Relaxed structures: Al2Te3

In Al2Te3, every Te atom was replaced by S or Se. Each began in the structure of Al2Te3, and the atoms and the lattice relaxed within its symmetry.

Al2Te3 (Imm2), relaxed in r2SCAN (our DFT code):
{"group": "Imm2", "cell": {"a": 4.197, "b": 12.688, "c": 6.149}, "sites": [["Al", "4d", 0, 0.1609, 0.0005], ["Te", "2a", 0, 0, 0.2497], ["Te", "4d", 0, 0.3387, 0.2305]]}

Al2Te3 (Imm2), relaxed in LDA (Quantum ESPRESSO):
{"group": "Imm2", "cell": {"a": 4.116, "b": 12.356, "c": 5.929}, "sites": [["Al", "4d", 0, 0.3395, 0.0015], ["Te", "2b", 0, 0.5, 0.27], ["Te", "4d", 0, 0.1535, 0.2194]]}

Al2S3 (Imm2), relaxed in r2SCAN (our DFT code):
{"group": "Imm2", "cell": {"a": 3.67, "b": 11.144, "c": 5.36}, "sites": [["Al", "4d", 0, 0.1592, 0.9977], ["S", "2a", 0, 0, 0.233], ["S", "4d", 0, 0.329, 0.2416]]}

Al2S3 (Imm2), relaxed in LDA (Quantum ESPRESSO):
{"group": "Imm2", "cell": {"a": 3.612, "b": 10.903, "c": 5.209}, "sites": [["Al", "4d", 0, 0.1585, 0.9989], ["S", "2a", 0, 0, 0.2512], ["S", "4d", 0, 0.3358, 0.2313]]}

Al2Se3 (Imm2), relaxed in r2SCAN (our DFT code):
{"group": "Imm2", "cell": {"a": 3.853, "b": 11.659, "c": 5.645}, "sites": [["Al", "4d", 0, 0.3403, 0.9995], ["Se", "2b", 0, 0.5, 0.243], ["Se", "4d", 0, 0.1653, 0.2348]]}

Al2Se3 (Imm2), relaxed in LDA (Quantum ESPRESSO):
{"group": "Imm2", "cell": {"a": 3.789, "b": 11.402, "c": 5.481}, "sites": [["Al", "4d", 0, 0.3408, 0.9993], ["Se", "2b", 0, 0.5, 0.739], ["Se", "4d", 0, 0.1583, 0.7754]]}
